Relaxed structures from a DFT study of the N vacancy at the threading edge (a-type) dislocation in AlN (P63mc)

They can include metastable forms and reference structures, such as a clean host or a free molecule. Learned potentials proposed many of the starting structures, and made any amorphous part.

The defect in the dipole's cell (Al340N339, charge -2, net moment 1 μB), relaxed in r2SCAN:
679
Lattice="26.4386 0 -0.0002 1.6211 26.9622 -0.0001 0 0 9.9566" pbc="T T T"
Al 24.279 21.623 0.073
N 8.994 9.061 1.827
N 22.22 16.278 1.83
N 25.111 16.389 1.838
N 20.997 19.098 1.817
N 22.179 0.135 1.906
N 18.907 0.17 1.903
N 25.499 0.267 1.905
N 2.384 0.441 1.902
N 15.576 0.374 1.899
N 5.696 0.612 1.902
N 12.259 0.581 1.901
N 8.977 0.681 1.903
N 20.565 2.811 1.9
N 23.797 2.826 1.902
N 0.638 2.943 1.903
N 17.323 2.895 1.901
N 3.955 3.115 1.903
N 14.017 3.082 1.902
N 7.314 3.319 1.906
N 10.662 3.308 1.905
N 19.011 5.517 1.897
N 22.184 5.479 1.896
N 25.369 5.523 1.898
N 15.809 5.636 1.903
N 2.16 5.651 1.903
N 5.459 5.868 1.911
N 12.524 5.857 1.911
N 8.994 6.253 1.938
N 20.664 8.194 1.886
N 23.724 8.188 1.885
N 17.626 8.288 1.888
N 26.778 8.277 1.887
N 3.343 8.46 1.884
N 14.638 8.465 1.886
N 6.22 8.749 1.862
N 11.766 8.746 1.863
N 22.199 10.894 1.873
N 25.184 10.943 1.873
N 19.223 10.969 1.877
N 1.696 11.114 1.878
N 16.284 11.142 1.881
N 4.6 11.365 1.875
N 13.383 11.374 1.877
N 7.496 11.615 1.863
N 10.491 11.617 1.864
N 20.734 13.64 1.862
N 23.68 13.605 1.854
N 17.817 13.822 1.873
N 26.609 13.768 1.867
N 3.074 14.015 1.875
N 14.909 14.041 1.878
N 6 14.227 1.874
N 11.985 14.237 1.876
N 8.993 14.303 1.874
N 19.339 16.482 1.855
N 1.551 16.672 1.865
N 16.434 16.716 1.874
N 4.491 16.869 1.875
N 13.49 16.891 1.879
N 7.484 16.975 1.879
N 10.497 16.981 1.88
N 26.308 19.306 1.85
N 18.065 19.374 1.866
N 2.879 19.501 1.877
N 15.071 19.545 1.88
N 5.921 19.626 1.884
N 12.04 19.647 1.884
N 8.983 19.676 1.885
N 24.325 21.846 1.931
N 20.004 21.933 1.859
N 16.829 22.144 1.884
N 27.505 22.058 1.887
N 4.24 22.222 1.891
N 7.399 22.319 1.892
N 10.547 22.338 1.891
N 13.687 22.277 1.889
N 22.136 24.367 1.91
N 18.729 24.633 1.894
N 25.568 24.551 1.905
N 2.457 24.739 1.9
N 15.428 24.843 1.894
N 5.732 24.898 1.898
N 8.969 24.984 1.897
N 12.188 24.966 1.896
Al 22.418 18.059 2.411
Al 24.923 18.203 2.42
Al 22.18 1.939 2.48
Al 18.936 1.978 2.478
Al 25.458 2.053 2.482
Al 2.326 2.225 2.483
Al 15.637 2.167 2.479
Al 5.661 2.409 2.482
Al 12.307 2.381 2.48
Al 8.985 2.491 2.481
Al 20.59 4.609 2.481
Al 23.783 4.622 2.482
Al 0.57 4.73 2.484
Al 17.389 4.693 2.481
Al 3.845 4.897 2.487
Al 14.129 4.871 2.485
Al 7.207 5.104 2.506
Al 10.773 5.095 2.505
Al 19.116 7.315 2.483
Al 22.193 7.276 2.482
Al 25.278 7.319 2.483
Al 1.909 7.441 2.488
Al 16.065 7.431 2.486
Al 4.91 7.63 2.491
Al 13.073 7.623 2.49
Al 7.737 7.935 2.498
Al 10.247 7.93 2.497
Al 20.693 9.989 2.479
Al 23.706 9.984 2.477
Al 17.704 10.088 2.482
Al 26.708 10.075 2.48
Al 3.227 10.259 2.482
Al 14.757 10.267 2.482
Al 6.129 10.524 2.48
Al 11.856 10.523 2.48
Al 8.993 10.758 2.479
Al 22.203 12.682 2.469
Al 25.184 12.734 2.47
Al 19.234 12.762 2.474
Al 1.685 12.913 2.475
Al 16.303 12.944 2.477
Al 4.594 13.156 2.478
Al 13.391 13.166 2.48
Al 7.51 13.366 2.483
Al 10.474 13.368 2.484
Al 20.743 15.424 2.462
Al 23.695 15.382 2.45
Al 17.828 15.621 2.47
Al 26.611 15.567 2.464
Al 3.068 15.816 2.473
Al 14.915 15.839 2.477
Al 6.006 16.004 2.481
Al 11.973 16.013 2.482
Al 8.99 16.074 2.483
Al 19.453 18.263 2.451
Al 1.423 18.471 2.459
Al 16.52 18.514 2.47
Al 4.424 18.656 2.476
Al 13.531 18.678 2.478
Al 7.459 18.756 2.48
Al 10.503 18.763 2.48
Al 21.278 20.763 2.531
Al 25.936 21.079 2.462
Al 18.333 21.154 2.462
Al 2.683 21.281 2.471
Al 15.222 21.33 2.472
Al 5.836 21.41 2.477
Al 12.101 21.434 2.476
Al 8.974 21.461 2.478
Al 23.945 23.541 2.473
Al 20.358 23.696 2.462
Al 27.274 23.822 2.471
Al 17.027 23.922 2.468
Al 4.124 24.001 2.475
Al 7.363 24.106 2.477
Al 10.571 24.128 2.477
Al 13.78 24.065 2.473
Al 22.168 26.203 2.473
Al 25.49 26.323 2.479
Al 18.822 26.421 2.473
Al 2.376 26.515 2.48
Al 15.499 26.632 2.474
Al 5.688 26.685 2.479
Al 8.966 26.78 2.478
Al 12.219 26.763 2.476
N 7.706 7.844 4.349
N 10.278 7.841 4.349
N 8.994 10.727 4.336
N 20.719 15.389 4.34
N 23.699 15.354 4.33
N 26.635 15.532 4.348
N 22.249 18.007 4.297
N 19.367 18.226 4.323
N 25.085 18.154 4.322
N 1.5 18.444 4.347
N 21.301 20.773 4.327
N 18.93 2.006 4.391
N 22.182 1.97 4.392
N 25.461 2.085 4.391
N 15.631 2.197 4.39
N 2.332 2.26 4.392
N 5.668 2.44 4.396
N 12.301 2.409 4.395
N 8.985 2.515 4.396
N 20.59 4.623 4.386
N 23.784 4.639 4.386
N 17.389 4.708 4.387
N 0.569 4.751 4.388
N 3.843 4.921 4.393
N 14.131 4.892 4.392
N 7.227 5.139 4.4
N 10.756 5.128 4.399
N 19.119 7.311 4.376
N 22.193 7.275 4.376
N 25.275 7.318 4.376
N 1.897 7.433 4.375
N 16.078 7.421 4.375
N 4.881 7.606 4.369
N 13.103 7.597 4.369
N 20.69 9.974 4.367
N 23.708 9.97 4.366
N 17.697 10.068 4.37
N 26.714 10.057 4.368
N 3.235 10.236 4.369
N 14.749 10.243 4.371
N 6.135 10.493 4.36
N 11.852 10.493 4.361
N 19.217 12.736 4.36
N 22.2 12.659 4.354
N 25.194 12.709 4.355
N 1.705 12.885 4.363
N 16.283 12.915 4.367
N 4.614 13.128 4.365
N 13.374 13.14 4.368
N 7.521 13.343 4.358
N 10.466 13.346 4.359
N 17.799 15.586 4.358
N 3.094 15.785 4.363
N 14.894 15.813 4.367
N 6.023 15.984 4.365
N 11.961 15.995 4.367
N 8.992 16.059 4.366
N 16.485 18.494 4.362
N 4.457 18.642 4.368
N 7.471 18.749 4.372
N 13.516 18.666 4.37
N 10.502 18.756 4.373
N 26.05 21.07 4.361
N 18.315 21.156 4.369
N 2.714 21.287 4.378
N 15.214 21.332 4.378
N 5.848 21.417 4.38
N 12.1 21.437 4.38
N 8.978 21.466 4.38
N 23.906 23.609 4.395
N 20.348 23.725 4.382
N 17.022 23.945 4.383
N 27.286 23.868 4.391
N 4.134 24.03 4.387
N 7.37 24.125 4.386
N 10.574 24.143 4.385
N 13.778 24.082 4.384
N 22.162 26.244 4.397
N 25.489 26.363 4.395
N 18.814 26.458 4.388
N 2.385 26.558 4.392
N 5.697 26.718 4.391
N 15.493 26.662 4.388
N 8.971 26.804 4.39
N 12.218 26.786 4.389
Al 5.442 5.876 4.947
Al 12.539 5.863 4.945
Al 8.989 6.308 4.867
Al 8.993 9.002 4.949
Al 22.227 16.291 4.939
Al 25.107 16.409 4.942
Al 20.909 19.076 4.918
Al 20.028 21.92 4.939
Al 22.187 0.147 4.966
Al 18.914 0.185 4.962
Al 25.491 0.281 4.971
Al 15.582 0.395 4.964
Al 2.378 0.465 4.97
Al 5.693 0.632 4.967
Al 12.261 0.6 4.965
Al 8.977 0.697 4.965
Al 20.569 2.821 4.967
Al 23.799 2.84 4.968
Al 17.327 2.91 4.964
Al 0.633 2.962 4.968
Al 3.95 3.138 4.966
Al 14.021 3.103 4.963
Al 7.312 3.342 4.96
Al 10.663 3.33 4.958
Al 19.018 5.523 4.965
Al 22.186 5.486 4.966
Al 25.365 5.533 4.966
Al 15.822 5.643 4.961
Al 2.147 5.663 4.963
Al 20.667 8.192 4.967
Al 23.724 8.189 4.967
Al 17.632 8.28 4.969
Al 26.773 8.275 4.968
Al 3.334 8.449 4.97
Al 14.647 8.449 4.97
Al 6.222 8.716 4.962
Al 11.762 8.711 4.962
Al 22.201 10.892 4.964
Al 25.188 10.94 4.965
Al 19.221 10.959 4.966
Al 1.702 11.104 4.967
Al 16.277 11.124 4.968
Al 4.609 11.346 4.967
Al 13.373 11.352 4.968
Al 7.505 11.588 4.968
Al 10.479 11.589 4.968
Al 20.732 13.633 4.959
Al 23.686 13.609 4.956
Al 17.808 13.802 4.962
Al 26.615 13.764 4.959
Al 3.084 13.999 4.964
Al 14.897 14.02 4.967
Al 6.009 14.211 4.968
Al 11.972 14.218 4.97
Al 8.991 14.289 4.969
Al 19.331 16.463 4.952
Al 1.553 16.662 4.957
Al 16.427 16.697 4.962
Al 4.493 16.857 4.967
Al 13.482 16.876 4.969
Al 7.483 16.966 4.97
Al 10.493 16.972 4.971
Al 23.607 19.053 5.012
Al 26.379 19.3 4.95
Al 18.047 19.358 4.954
Al 2.893 19.496 4.965
Al 15.066 19.534 4.966
Al 5.922 19.624 4.971
Al 12.038 19.642 4.97
Al 8.981 19.674 4.971
Al 24.349 21.785 4.998
Al 16.841 22.146 4.962
Al 27.499 22.072 4.976
Al 4.23 22.232 4.971
Al 7.394 22.327 4.97
Al 10.547 22.344 4.97
Al 13.693 22.282 4.968
Al 22.169 24.38 4.963
Al 25.542 24.542 4.986
Al 18.747 24.651 4.961
Al 2.442 24.759 4.971
Al 5.725 24.915 4.97
Al 15.437 24.858 4.964
Al 8.967 24.998 4.968
Al 12.191 24.979 4.967
N 6.22 8.749 6.84
N 11.765 8.746 6.841
N 8.994 9.06 6.805
N 7.496 11.614 6.841
N 10.49 11.616 6.842
N 20.728 13.63 6.838
N 23.68 13.609 6.833
N 26.609 13.769 6.843
N 22.203 16.26 6.806
N 25.11 16.397 6.815
N 19.315 16.465 6.836
N 1.558 16.671 6.846
N 20.84 19.047 6.777
N 23.573 19.023 6.829
N 26.41 19.315 6.826
N 18.009 19.374 6.845
N 20.004 21.925 6.831
N 24.405 21.908 6.816
N 22.18 0.138 6.884
N 18.908 0.17 6.882
N 25.502 0.274 6.884
N 2.385 0.444 6.88
N 15.577 0.373 6.878
N 5.697 0.613 6.881
N 12.259 0.581 6.879
N 8.977 0.682 6.881
N 20.565 2.812 6.878
N 23.797 2.827 6.88
N 0.639 2.946 6.881
N 17.323 2.894 6.88
N 3.956 3.116 6.882
N 14.018 3.082 6.88
N 7.314 3.319 6.884
N 10.662 3.307 6.883
N 19.011 5.517 6.875
N 22.184 5.48 6.874
N 25.37 5.524 6.876
N 15.809 5.636 6.881
N 2.16 5.652 6.881
N 5.459 5.868 6.89
N 12.524 5.857 6.889
N 8.994 6.253 6.916
N 20.664 8.193 6.864
N 23.724 8.189 6.864
N 17.625 8.287 6.866
N 26.778 8.277 6.865
N 3.343 8.461 6.863
N 14.638 8.463 6.864
N 22.199 10.894 6.851
N 25.184 10.944 6.852
N 19.222 10.965 6.855
N 1.696 11.114 6.856
N 16.282 11.138 6.859
N 4.6 11.364 6.854
N 13.383 11.373 6.855
N 17.811 13.813 6.851
N 3.075 14.013 6.853
N 14.906 14.038 6.857
N 6.001 14.226 6.852
N 11.983 14.236 6.854
N 8.993 14.302 6.852
N 16.422 16.713 6.853
N 4.496 16.868 6.854
N 13.484 16.891 6.857
N 7.485 16.974 6.858
N 10.496 16.981 6.858
N 2.916 19.504 6.853
N 15.049 19.547 6.856
N 5.933 19.627 6.861
N 12.033 19.649 6.861
N 8.984 19.677 6.863
N 16.829 22.144 6.86
N 27.524 22.067 6.863
N 4.246 22.226 6.868
N 7.402 22.321 6.869
N 10.547 22.34 6.869
N 13.686 22.279 6.866
N 22.139 24.366 6.891
N 18.732 24.629 6.874
N 25.579 24.572 6.895
N 2.461 24.744 6.877
N 15.429 24.843 6.873
N 5.734 24.9 6.876
N 8.969 24.985 6.876
N 12.188 24.967 6.875
Al 22.202 12.682 7.446
Al 25.183 12.736 7.447
Al 20.725 15.407 7.44
Al 23.692 15.389 7.429
Al 17.811 15.607 7.45
Al 26.612 15.566 7.442
Al 22.236 18.017 7.41
Al 19.361 18.243 7.449
Al 25.05 18.198 7.408
Al 18.332 21.148 7.442
Al 25.949 21.076 7.433
Al 2.692 21.282 7.45
Al 15.22 21.331 7.448
Al 20.364 23.681 7.444
Al 17.027 23.92 7.446
Al 22.18 1.941 7.458
Al 18.936 1.978 7.456
Al 25.459 2.057 7.462
Al 2.327 2.226 7.461
Al 15.638 2.166 7.457
Al 5.661 2.409 7.46
Al 12.307 2.381 7.458
Al 8.985 2.491 7.459
Al 20.59 4.609 7.459
Al 23.783 4.623 7.46
Al 0.57 4.732 7.463
Al 17.389 4.692 7.46
Al 3.845 4.898 7.466
Al 14.129 4.87 7.463
Al 7.208 5.104 7.485
Al 10.773 5.095 7.484
Al 19.115 7.314 7.462
Al 22.193 7.276 7.46
Al 25.278 7.32 7.462
Al 1.909 7.441 7.466
Al 16.065 7.43 7.465
Al 4.91 7.63 7.469
Al 13.073 7.622 7.468
Al 7.737 7.935 7.477
Al 10.247 7.929 7.475
Al 20.693 9.988 7.457
Al 23.706 9.984 7.456
Al 17.703 10.085 7.46
Al 26.707 10.075 7.458
Al 3.227 10.259 7.46
Al 14.755 10.265 7.461
Al 6.129 10.524 7.458
Al 11.856 10.523 7.458
Al 8.993 10.758 7.458
Al 19.229 12.756 7.452
Al 1.685 12.913 7.453
Al 16.298 12.939 7.456
Al 4.595 13.154 7.457
Al 13.388 13.164 7.458
Al 7.511 13.365 7.462
Al 10.473 13.367 7.462
Al 3.073 15.811 7.452
Al 14.907 15.836 7.456
Al 6.009 16.002 7.46
Al 11.969 16.012 7.461
Al 8.99 16.073 7.462
Al 1.478 18.473 7.451
Al 16.484 18.513 7.451
Al 4.445 18.655 7.457
Al 13.518 18.678 7.457
Al 7.465 18.756 7.459
Al 10.501 18.763 7.459
Al 21.267 20.691 7.46
Al 5.84 21.411 7.454
Al 12.1 21.434 7.454
Al 8.975 21.462 7.456
Al 23.958 23.534 7.469
Al 27.279 23.825 7.452
Al 4.126 24.003 7.453
Al 7.364 24.107 7.455
Al 10.571 24.129 7.455
Al 13.78 24.066 7.451
Al 22.169 26.201 7.453
Al 25.493 26.335 7.466
Al 18.824 26.418 7.451
Al 2.377 26.519 7.459
Al 15.5 26.632 7.452
Al 5.689 26.686 7.457
Al 8.967 26.78 7.456
Al 12.219 26.763 7.454
N 21.224 20.76 9.244
N 4.881 7.605 9.347
N 13.103 7.597 9.348
N 7.706 7.844 9.328
N 10.278 7.841 9.328
N 20.689 9.973 9.345
N 23.707 9.969 9.344
N 17.696 10.068 9.349
N 26.714 10.056 9.346
N 3.236 10.235 9.347
N 14.749 10.243 9.35
N 6.135 10.493 9.339
N 11.852 10.493 9.34
N 8.994 10.727 9.314
N 19.217 12.734 9.339
N 22.199 12.657 9.331
N 25.195 12.707 9.333
N 1.706 12.883 9.341
N 16.282 12.914 9.346
N 4.614 13.128 9.344
N 13.374 13.14 9.346
N 7.521 13.343 9.336
N 10.466 13.345 9.337
N 23.697 15.348 9.307
N 20.72 15.385 9.32
N 26.637 15.524 9.326
N 17.797 15.583 9.337
N 3.094 15.784 9.341
N 14.893 15.812 9.346
N 6.023 15.984 9.344
N 11.961 15.995 9.346
N 8.992 16.059 9.345
N 22.239 17.994 9.282
N 25.097 18.12 9.282
N 19.366 18.223 9.331
N 1.497 18.445 9.343
N 16.481 18.493 9.345
N 4.457 18.643 9.349
N 26.074 21.079 9.334
N 18.293 21.16 9.349
N 18.931 2.004 9.37
N 22.182 1.966 9.371
N 25.46 2.081 9.371
N 15.631 2.197 9.368
N 2.332 2.259 9.371
N 5.668 2.44 9.374
N 12.3 2.41 9.373
N 8.985 2.515 9.374
N 20.591 4.622 9.364
N 23.784 4.638 9.365
N 0.568 4.749 9.366
N 17.39 4.708 9.366
N 3.843 4.921 9.371
N 14.131 4.892 9.37
N 7.227 5.139 9.378
N 10.756 5.129 9.377
N 19.119 7.31 9.354
N 22.193 7.274 9.354
N 25.275 7.317 9.354
N 1.897 7.433 9.353
N 16.078 7.42 9.354
N 7.471 18.749 9.352
N 13.514 18.666 9.351
N 10.501 18.756 9.352
N 2.725 21.288 9.357
N 15.207 21.332 9.355
N 5.851 21.417 9.359
N 12.098 21.437 9.358
N 8.979 21.466 9.359
N 23.897 23.554 9.395
N 20.342 23.722 9.363
N 17.018 23.947 9.362
N 27.292 23.868 9.37
N 4.136 24.031 9.366
N 7.371 24.126 9.365
N 10.573 24.144 9.363
N 13.776 24.083 9.363
N 22.163 26.236 9.376
N 25.485 26.352 9.38
N 18.814 26.458 9.366
N 2.385 26.558 9.371
N 5.698 26.718 9.37
N 15.492 26.663 9.367
N 8.971 26.804 9.369
N 12.217 26.786 9.368
Al 23.615 19.171 9.724
Al 8.989 6.308 9.845
Al 22.186 0.142 9.945
Al 18.915 0.181 9.939
Al 25.488 0.273 9.949
Al 15.582 0.395 9.942
Al 2.377 0.464 9.948
Al 5.693 0.632 9.946
Al 12.261 0.6 9.943
Al 8.977 0.697 9.944
Al 20.569 2.82 9.945
Al 23.798 2.838 9.946
Al 17.328 2.909 9.943
Al 0.632 2.96 9.947
Al 3.95 3.138 9.945
Al 14.021 3.103 9.942
Al 7.312 3.342 9.938
Al 10.663 3.331 9.937
Al 19.019 5.522 9.944
Al 22.186 5.485 9.945
Al 25.365 5.532 9.944
Al 15.822 5.642 9.94
Al 2.146 5.662 9.941
Al 5.442 5.876 9.925
Al 12.539 5.863 9.924
Al 20.667 8.191 9.946
Al 23.724 8.188 9.945
Al 17.632 8.28 9.947
Al 26.773 8.274 9.946
Al 3.334 8.449 9.948
Al 14.647 8.448 9.948
Al 6.222 8.716 9.941
Al 11.762 8.711 9.94
Al 8.993 9.002 9.927
Al 22.201 10.89 9.942
Al 25.188 10.939 9.943
Al 19.221 10.958 9.945
Al 1.702 11.102 9.945
Al 16.277 11.123 9.947
Al 4.609 11.346 9.946
Al 13.373 11.352 9.947
Al 7.505 11.588 9.946
Al 10.479 11.589 9.946
Al 20.733 13.631 9.939
Al 23.686 13.605 9.933
Al 17.807 13.801 9.942
Al 26.617 13.76 9.939
Al 3.083 13.999 9.942
Al 14.897 14.02 9.946
Al 6.009 14.211 9.947
Al 11.972 14.218 9.949
Al 8.991 14.289 9.948
Al 22.231 16.285 9.925
Al 25.106 16.398 9.923
Al 19.332 16.457 9.933
Al 1.551 16.659 9.934
Al 16.427 16.696 9.941
Al 4.493 16.857 9.946
Al 13.482 16.876 9.948
Al 7.483 16.966 9.949
Al 10.492 16.971 9.95
Al 20.922 19.093 9.899
Al 26.352 19.307 9.921
Al 18.044 19.363 9.932
Al 2.89 19.499 9.947
Al 15.065 19.536 9.947
Al 12.037 19.643 9.95
Al 20.012 21.914 9.902
Al 16.83 22.149 9.94
Al 27.503 22.07 9.944
Al 4.234 22.232 9.949
Al 7.396 22.327 9.949
Al 10.546 22.344 9.948
Al 13.689 22.282 9.946
Al 22.171 24.363 9.936
Al 18.745 24.651 9.936
Al 2.442 24.758 9.949
Al 5.725 24.916 9.948
Al 15.435 24.86 9.942
Al 8.967 24.998 9.947
Al 12.19 24.979 9.945
Al 5.922 19.624 9.95
Al 8.981 19.674 9.951
Al 25.531 24.51 9.951
